Relaxed point defects in NdSI (R-3m)

Each is one defect in a periodic cell, named by the atoms that it adds and removes. Nearby atoms may have rearranged, and its site needn't be the most stable one. Unless it was free, the lattice is the bulk crystal's, which may come from another functional.

One interstitial H atom (HI16Nd16S16, charge +1), loosely relaxed in r2SCAN+rVV10:
49
Lattice="-9.2479 -8.0089 0 9.2479 -8.0089 0 2.312 -6.6741 10.933" pbc="T T T"
I -0.007 -13.237 1.525
I -6.842 -9.402 1.524
I 6.837 -9.409 1.525
I 4.597 -13.351 1.677
I -2.331 -9.361 1.66
I 2.341 -9.355 1.673
I 4.659 -5.357 1.686
I 0.01 -5.279 1.665
Nd 0.004 -16.01 3.135
Nd 0.008 -8.025 3.629
Nd -2.309 -12.056 3.668
Nd 2.321 -12.05 3.664
Nd 6.98 -11.981 3.666
Nd -4.655 -7.989 3.651
Nd 4.668 -7.995 3.668
Nd 2.283 -3.973 3.673
S -4.63 -10.673 4.408
S 0.001 -10.711 4.407
S 4.64 -10.678 4.415
S -2.314 -6.665 4.387
S 2.325 -6.664 4.398
S -2.123 -14.792 4.466
S 2.132 -14.782 4.454
S 9.253 -10.46 4.46
S 4.622 -15.995 6.48
S -6.953 -12.03 6.502
S -2.343 -12.016 6.498
S 2.334 -12.005 6.498
S 6.952 -12.033 6.495
S -0.002 -8.027 6.47
S 4.622 -7.992 6.5
S 0.002 -16.006 6.898
Nd 6.947 -14.708 7.243
Nd 2.29 -6.698 7.249
Nd -0.004 -18.809 7.324
Nd -2.424 -14.614 7.336
Nd 2.425 -14.606 7.327
Nd -4.645 -10.66 7.255
Nd -0.01 -10.684 7.256
Nd 4.64 -10.67 7.261
H 0.027 -16.011 8.261
I -2.33 -9.356 9.246
I -2.36 -17.416 9.31
I 2.395 -17.369 9.313
I 9.243 -13.399 9.285
I -4.674 -13.315 9.29
I 0.002 -13.257 9.323
I 4.678 -13.331 9.297
I 2.314 -9.352 9.252

One interstitial H atom (HI16Nd16S16, charge -1), relaxed in r2SCAN+rVV10:
49
Lattice="-9.2479 -8.0089 0 9.2479 -8.0089 0 2.312 -6.6741 10.933" pbc="T T T"
I -2.311 -9.378 1.396
I 6.941 -9.244 1.637
I -4.533 -5.397 1.637
I -0.082 -5.386 1.633
I 0.033 -13.302 1.656
I -6.908 -9.367 1.671
I 2.276 -9.364 1.67
I 4.593 -5.29 1.658
Nd 2.447 -12.104 3.633
Nd 6.943 -11.915 3.628
Nd 4.598 -7.916 3.648
Nd 2.191 -4.098 3.638
Nd 0.037 -15.925 3.651
Nd -2.306 -11.737 3.72
Nd -4.355 -8.193 3.715
Nd -0.254 -8.194 3.716
S 2.461 -14.776 4.401
S -2.309 -14.557 4.389
S 4.644 -10.602 4.407
S 9.237 -10.602 4.41
H -2.306 -9.374 4.373
S 2.172 -6.768 4.405
S -4.798 -10.813 4.456
S 0.183 -10.812 4.455
S -2.306 -6.501 4.466
S 0.005 -15.971 6.491
S -7.014 -12.054 6.515
S 2.386 -12.051 6.51
S 6.933 -11.974 6.517
S 4.613 -7.963 6.488
S 4.683 -16.074 6.559
S -2.312 -11.948 6.558
S -0.06 -8.06 6.563
Nd 2.363 -14.709 7.231
Nd -2.319 -14.637 7.214
Nd 2.257 -6.701 7.24
Nd -0.023 -18.653 7.256
Nd 6.932 -14.669 7.303
Nd -4.666 -10.721 7.287
Nd 0.036 -10.713 7.285
Nd 4.635 -10.645 7.256
I 0.028 -13.36 9.249
I 2.301 -17.361 9.264
I 6.937 -17.374 9.315
I -2.324 -17.305 9.252
I -4.649 -13.377 9.272
I 4.635 -13.337 9.289
I 9.235 -13.327 9.291
I 2.332 -9.347 9.28

One interstitial H atom (HI16Nd16S16, atomic moments summing to 0.6 μB), loosely relaxed in r2SCAN+rVV10:
49
Lattice="-9.2479 -8.0089 0 9.2479 -8.0089 0 2.312 -6.6741 10.933" pbc="T T T"
I -2.315 -9.353 1.588
I 0.011 -13.331 1.664
I -6.92 -9.352 1.67
I 2.294 -9.344 1.666
I 6.942 -9.306 1.651
I -4.598 -5.36 1.66
I -0.023 -5.366 1.651
I 4.62 -5.318 1.667
Nd 2.364 -12.04 3.646
Nd 6.941 -11.973 3.642
Nd 2.27 -4.034 3.645
Nd 0.017 -15.988 3.656
Nd -2.306 -11.959 3.688
Nd -4.562 -8.053 3.686
Nd -0.05 -8.05 3.687
Nd 4.62 -7.979 3.653
H -2.329 -9.366 4.042
S -2.309 -14.652 4.42
S 2.359 -14.706 4.423
S -4.679 -10.725 4.44
S 0.06 -10.721 4.435
S 4.632 -10.652 4.417
S 9.247 -10.653 4.415
S 2.274 -6.699 4.423
S -2.308 -6.617 4.438
S 0.002 -16.003 6.505
S 4.647 -16.041 6.531
S -6.957 -12.024 6.508
S -2.311 -11.991 6.531
S 2.329 -12.025 6.51
S 6.933 -12.001 6.507
S -0.023 -8.028 6.53
S 4.62 -7.994 6.505
Nd -0.008 -18.678 7.267
Nd -2.316 -14.672 7.265
Nd 2.328 -14.693 7.269
Nd 6.933 -14.674 7.296
Nd -4.641 -10.697 7.297
Nd 0.012 -10.689 7.293
Nd 4.622 -10.669 7.27
Nd 2.293 -6.682 7.272
I 2.305 -17.356 9.283
I 6.938 -17.36 9.29
I -2.31 -17.343 9.264
I -4.631 -13.362 9.279
I 0.017 -13.354 9.268
I 4.629 -13.339 9.28
I 9.252 -13.339 9.279
I 2.319 -9.344 9.284
